Relaxed point defects in Ge3As4 (P-43m)

Each is one defect in a periodic cell, named by the atoms that it adds and removes. Nearby atoms may have rearranged, and its site needn't be the most stable one. Unless it was free, the lattice is the bulk crystal's, which may come from another functional.

Ge in place of one As atom (As63Ge49, charge -1), relaxed in r2SCAN:
112
Lattice="10.9262 10.9262 0 10.9262 0 -10.9262 0 10.9262 -10.9262" pbc="T T T"
Ge 12.069 12.06 -20.773
As 15.162 15.164 -20.65
As 17.616 17.621 -20.647
As 20.626 20.629 -20.631
Ge 13.617 10.968 -19.16
Ge 10.962 13.604 -19.165
Ge 10.933 8.197 -19.099
Ge 8.197 10.938 -19.102
Ge 16.368 13.652 -19.11
Ge 13.654 16.371 -19.113
Ge 19.121 16.394 -19.114
Ge 16.386 19.117 -19.113
As 12.136 9.739 -17.596
As 9.749 12.121 -17.587
As 15.215 12.08 -17.583
As 12.088 15.195 -17.604
As 17.569 15.205 -17.6
As 15.21 17.56 -17.587
As 20.679 17.56 -17.58
As 17.566 20.671 -17.593
Ge 13.66 13.655 -16.438
Ge 19.125 19.124 -16.415
As 12.163 6.697 -15.181
As 9.705 9.706 -15.179
As 15.164 9.698 -15.179
As 6.697 12.164 -15.183
As 12.154 12.158 -15.184
As 17.606 12.152 -15.19
As 9.7 15.166 -15.181
As 15.154 15.161 -15.181
As 20.62 15.158 -15.17
As 12.144 17.618 -15.183
As 17.616 17.625 -15.17
As 15.15 20.629 -15.169
Ge 13.66 10.93 -13.653
Ge 10.927 13.657 -13.652
Ge 16.385 13.656 -13.655
Ge 13.657 16.395 -13.654
Ge 10.939 2.74 -13.635
Ge 8.199 5.469 -13.641
Ge 5.46 8.202 -13.639
Ge 10.923 8.189 -13.649
Ge 16.393 8.198 -13.645
Ge 2.739 10.949 -13.635
Ge 8.196 10.928 -13.649
Ge 19.131 10.954 -13.642
Ge 8.204 16.395 -13.648
Ge 10.941 19.13 -13.637
As 12.146 4.29 -12.144
As 9.764 6.63 -12.107
As 15.223 6.634 -12.123
As 12.11 9.742 -12.133
As 6.641 9.757 -12.117
As 17.579 9.751 -12.131
As 4.299 12.137 -12.134
As 9.754 12.103 -12.12
As 15.219 12.099 -12.12
As 20.713 12.101 -12.09
As 6.645 15.212 -12.137
As 12.107 15.211 -12.13
As 17.574 15.198 -12.13
As 9.758 17.568 -12.119
As 15.205 17.57 -12.117
As 12.105 20.706 -12.099
Ge 8.198 8.193 -10.957
Ge 13.662 8.189 -10.957
Ge 8.194 13.659 -10.956
Ge 13.662 13.658 -10.956
Ge 8.21 2.734 -10.942
Ge 2.738 8.209 -10.939
As 9.693 4.235 -9.69
As 6.697 6.695 -9.705
As 12.154 6.691 -9.715
As 4.237 9.692 -9.686
As 9.698 9.7 -9.712
As 15.161 9.7 -9.718
As 6.687 12.159 -9.714
As 12.153 12.157 -9.716
As 17.616 12.157 -9.715
As 9.698 15.165 -9.717
As 15.162 15.164 -9.714
As 12.154 17.623 -9.711
Ge 5.465 2.732 -8.183
Ge 2.737 5.47 -8.183
Ge 8.197 5.464 -8.186
Ge 5.462 8.187 -8.185
Ge 10.927 8.191 -8.185
Ge 8.195 10.932 -8.186
Ge 13.661 10.928 -8.186
Ge 10.922 13.657 -8.185
As 6.64 4.289 -6.662
As 9.757 6.633 -6.654
As 6.644 9.743 -6.667
As 12.106 9.748 -6.665
As 9.756 12.099 -6.652
As 15.218 12.099 -6.655
As 12.107 15.209 -6.668
As 4.302 6.626 -6.648
Ge 8.2 2.732 -5.499
Ge 2.739 8.192 -5.498
Ge 8.206 8.2 -5.493
Ge 13.658 8.191 -5.491
Ge 8.192 13.656 -5.492
Ge 13.661 13.658 -5.491
As 4.245 4.245 -4.271
As 6.698 6.7 -4.251
As 9.698 9.703 -4.241
As 12.153 12.161 -4.247
Ge 5.468 2.736 -2.737
Ge 2.743 5.47 -2.736
Ge 2.71 2.704 -0.009
Ge 8.2 8.196 -0.025
